Relaxed surfaces of Mo3NiB3 (Cmcm)

Miller indices refer to the conventional cell with roughly a = 3.2 Å, b = 8.4 Å, c = 10.7 Å. A slab's termination, or an adsorbate's site, needn't be the most stable one. Unless it was free, the lattice is the bulk crystal's, which may come from another functional.

A (130) slab (24 B, 24 Mo and 8 Ni atoms), relaxed in RPBE:
56
Lattice="6.4123 0 0 0 10.8298 0 0 0 21.9347" pbc="T T F"
B 3.344 1.065 7.349
B 3.344 4.35 7.349
B 3.91 2.707 7.483
B 5.628 8.122 7.62
Mo 5.57 1.182 7.676
Mo 5.57 4.233 7.676
Ni 1.583 0.022 7.751
Ni 1.583 5.393 7.751
B 6.257 6.526 7.843
B 6.257 9.719 7.843
Mo 1.645 2.707 7.897
Mo 1.5 8.122 7.978
Mo 3.984 6.562 8.097
Mo 3.984 9.683 8.097
B 0.897 1.13 9.401
B 0.897 4.285 9.401
Mo 3.231 1.19 9.639
Mo 3.231 4.225 9.639
B 3.269 8.122 9.633
Ni 5.617 0.001 9.932
Mo 5.601 2.707 9.912
Ni 5.617 5.414 9.932
Mo 5.622 8.122 9.937
B 1.555 2.707 10.178
Mo 1.586 6.595 10.159
Mo 1.586 9.65 10.159
B 3.916 6.544 10.365
B 3.916 9.701 10.365
B 4.912 1.129 11.569
B 4.912 4.286 11.569
Mo 0.83 1.18 11.775
Mo 0.83 4.235 11.775
B 0.862 8.122 11.757
Mo 3.207 2.707 11.998
Ni 3.211 5.416 12.003
Mo 3.228 8.122 12.022
Ni 3.211 10.828 12.003
B 5.559 2.707 12.301
Mo 5.597 6.605 12.295
Mo 5.597 9.64 12.295
B 1.519 6.544 12.534
B 1.519 9.7 12.534
Mo 4.845 1.147 13.838
Mo 4.845 4.268 13.838
Mo 0.916 2.707 13.957
Mo 0.771 8.122 14.037
B 2.571 1.111 14.092
B 2.571 4.304 14.092
Ni 0.833 5.437 14.184
Ni 0.833 10.808 14.184
B 3.2 2.707 14.315
Mo 3.259 6.597 14.258
Mo 3.259 9.648 14.258
B 4.919 8.122 14.452
B 5.484 6.479 14.586
B 5.484 9.765 14.586

A (130) slab with H added as an adsorbate (24 B, 1 H, 24 Mo and 8 Ni atoms), relaxed in RPBE with the first 28 atoms held:
57
Lattice="6.4123 0 0 0 10.8298 0 0 0 21.9347" pbc="T T F"
B 3.344 1.065 6.099
B 3.344 4.35 6.099
B 3.91 2.707 6.233
Mo 5.57 1.182 6.426
Mo 5.57 4.233 6.426
B 5.628 8.122 6.37
Ni 1.583 0.022 6.501
Ni 1.583 5.393 6.501
Mo 1.645 2.707 6.647
B 6.257 6.526 6.593
B 6.257 9.719 6.593
Mo 1.5 8.122 6.728
Mo 3.984 6.562 6.847
Mo 3.984 9.683 6.847
B 0.897 1.13 8.151
B 0.897 4.285 8.151
Mo 3.231 1.19 8.389
Mo 3.231 4.225 8.389
B 3.269 8.122 8.383
Ni 5.617 0.001 8.682
Mo 5.601 2.707 8.662
Ni 5.617 5.414 8.682
Mo 5.622 8.122 8.687
B 1.555 2.707 8.928
Mo 1.586 6.595 8.909
Mo 1.586 9.65 8.909
B 3.916 6.544 9.115
B 3.916 9.701 9.115
B 4.909 1.125 10.315
B 4.909 4.29 10.315
Mo 0.831 1.184 10.529
Mo 0.831 4.231 10.529
B 0.858 8.122 10.509
Mo 3.212 2.707 10.743
Ni 3.206 0.003 10.767
Ni 3.206 5.412 10.767
Mo 3.233 8.122 10.757
B 5.559 2.707 11.044
Mo 5.595 6.602 11.046
Mo 5.595 9.643 11.046
B 1.52 6.547 11.286
B 1.52 9.697 11.286
Mo 4.869 1.159 12.584
Mo 4.869 4.256 12.584
Mo 0.932 2.707 12.697
B 2.597 1.097 12.806
B 2.597 4.318 12.806
Mo 0.798 8.122 12.792
Ni 0.846 5.434 12.924
Ni 0.846 10.811 12.924
Mo 3.271 6.638 13.034
Mo 3.271 9.607 13.034
B 3.212 2.707 13.058
B 4.97 8.122 13.171
B 5.486 6.463 13.326
B 5.486 9.781 13.326
H 2.343 8.122 14.031

A (130) slab with H added as an adsorbate (24 B, 1 H, 24 Mo and 8 Ni atoms), relaxed in RPBE with the first 28 atoms held:
57
Lattice="6.4123 0 0 0 10.8298 0 0 0 21.9347" pbc="T T F"
B 3.344 1.065 6.099
B 3.344 4.35 6.099
B 3.91 2.707 6.233
Mo 5.57 1.182 6.426
Mo 5.57 4.233 6.426
B 5.628 8.122 6.37
Ni 1.583 0.022 6.501
Ni 1.583 5.393 6.501
Mo 1.645 2.707 6.647
B 6.257 6.526 6.593
B 6.257 9.719 6.593
Mo 1.5 8.122 6.728
Mo 3.984 6.562 6.847
Mo 3.984 9.683 6.847
B 0.897 1.13 8.151
B 0.897 4.285 8.151
Mo 3.231 1.19 8.389
Mo 3.231 4.225 8.389
B 3.269 8.122 8.383
Ni 5.617 0.001 8.682
Mo 5.601 2.707 8.662
Ni 5.617 5.414 8.682
Mo 5.622 8.122 8.687
B 1.555 2.707 8.928
Mo 1.586 6.595 8.909
Mo 1.586 9.65 8.909
B 3.916 6.544 9.115
B 3.916 9.701 9.115
B 4.91 1.124 10.317
B 4.911 4.288 10.319
Mo 0.829 1.184 10.525
Mo 0.835 4.237 10.543
B 0.858 8.124 10.515
Mo 3.208 2.702 10.745
Ni 3.208 5.412 10.755
Mo 3.23 8.121 10.767
Ni 3.204 10.827 10.759
B 5.558 2.704 11.048
Mo 5.6 6.603 11.046
Mo 5.594 9.637 11.038
B 1.51 6.542 11.262
B 1.515 9.692 11.284
Mo 4.854 1.147 12.583
Mo 4.85 4.246 12.584
Mo 0.917 2.69 12.703
B 2.578 4.294 12.787
Mo 0.802 8.115 12.809
B 2.584 1.096 12.858
Ni 0.841 10.798 12.925
Ni 0.824 5.432 12.99
Mo 3.24 6.611 13.021
Mo 3.269 9.639 13.015
B 3.202 2.7 13.06
B 4.923 8.114 13.144
B 5.431 6.454 13.293
B 5.496 9.755 13.32
H 1.564 6.695 13.994

A (130) slab with OH added as an adsorbate (24 B, 1 H, 24 Mo, 8 Ni and 1 O atoms), relaxed in RPBE with the first 28 atoms held:
58
Lattice="6.4123 0 0 0 10.8298 0 0 0 21.9347" pbc="T T F"
B 3.344 1.065 6.099
B 3.344 4.35 6.099
B 3.91 2.707 6.233
Mo 5.57 1.182 6.426
Mo 5.57 4.233 6.426
B 5.628 8.122 6.37
Ni 1.583 0.022 6.501
Ni 1.583 5.393 6.501
Mo 1.645 2.707 6.647
B 6.257 6.526 6.593
B 6.257 9.719 6.593
Mo 1.5 8.122 6.728
Mo 3.984 6.562 6.847
Mo 3.984 9.683 6.847
B 0.897 1.13 8.151
B 0.897 4.285 8.151
Mo 3.231 1.19 8.389
Mo 3.231 4.225 8.389
B 3.269 8.122 8.383
Ni 5.617 0.001 8.682
Mo 5.601 2.707 8.662
Ni 5.617 5.414 8.682
Mo 5.622 8.122 8.687
B 1.555 2.707 8.928
Mo 1.586 6.595 8.909
Mo 1.586 9.65 8.909
B 3.916 6.544 9.115
B 3.916 9.701 9.115
B 4.906 1.122 10.314
B 4.906 4.292 10.314
Mo 0.831 1.183 10.525
Mo 0.831 4.232 10.524
B 0.86 8.122 10.509
Mo 3.21 2.707 10.741
Ni 3.2 0.008 10.766
Ni 3.2 5.407 10.766
Mo 3.234 8.122 10.754
B 5.554 2.707 11.045
Mo 5.597 6.609 11.052
Mo 5.597 9.635 11.052
B 1.52 6.549 11.289
B 1.52 9.696 11.289
Mo 4.867 1.155 12.585
Mo 4.867 4.26 12.585
Mo 0.934 2.708 12.689
B 2.597 1.095 12.798
B 2.597 4.32 12.799
Mo 0.829 8.122 12.789
Ni 0.84 0.003 12.911
Ni 0.841 5.412 12.911
Mo 3.288 6.647 13.047
Mo 3.288 9.598 13.047
B 3.213 2.707 13.062
B 5.019 8.122 13.118
B 5.489 6.455 13.343
B 5.488 9.789 13.343
O 2.336 8.122 14.416
H 2.171 8.122 15.372

A (130) slab with OH added as an adsorbate (24 B, 1 H, 24 Mo, 8 Ni and 1 O atoms), relaxed in RPBE with the first 28 atoms held:
58
Lattice="6.4123 0 0 0 10.8298 0 0 0 21.9347" pbc="T T F"
B 3.344 1.065 6.099
B 3.344 4.35 6.099
B 3.91 2.707 6.233
Mo 5.57 1.182 6.426
Mo 5.57 4.233 6.426
B 5.628 8.122 6.37
Ni 1.583 0.022 6.501
Ni 1.583 5.393 6.501
Mo 1.645 2.707 6.647
B 6.257 6.526 6.593
B 6.257 9.719 6.593
Mo 1.5 8.122 6.728
Mo 3.984 6.562 6.847
Mo 3.984 9.683 6.847
B 0.897 1.13 8.151
B 0.897 4.285 8.151
Mo 3.231 1.19 8.389
Mo 3.231 4.225 8.389
B 3.269 8.122 8.383
Ni 5.617 0.001 8.682
Mo 5.601 2.707 8.662
Ni 5.617 5.414 8.682
Mo 5.622 8.122 8.687
B 1.555 2.707 8.928
Mo 1.586 6.595 8.909
Mo 1.586 9.65 8.909
B 3.916 6.544 9.115
B 3.916 9.701 9.115
B 4.922 1.12 10.34
B 4.922 4.295 10.34
Mo 0.838 1.179 10.525
Mo 0.838 4.236 10.525
B 0.858 8.122 10.507
Mo 3.215 2.707 10.738
Ni 3.219 5.423 10.743
Ni 3.219 10.822 10.743
Mo 3.236 8.122 10.766
B 5.567 2.708 11.041
Mo 5.599 6.592 11.056
Mo 5.599 9.652 11.056
B 1.527 6.547 11.278
B 1.527 9.698 11.278
Mo 4.844 1.18 12.614
Mo 4.844 4.235 12.614
Mo 0.934 2.707 12.734
Mo 0.795 8.122 12.791
B 2.569 1.094 12.866
B 2.569 4.321 12.864
Ni 0.856 5.467 12.924
Ni 0.856 10.777 12.925
B 3.108 2.707 13.007
Mo 3.283 6.598 13.001
Mo 3.283 9.647 13.002
B 4.945 8.122 13.223
B 5.504 6.486 13.339
B 5.505 9.759 13.339
O 5.703 2.708 14.101
H 5.745 2.708 15.071
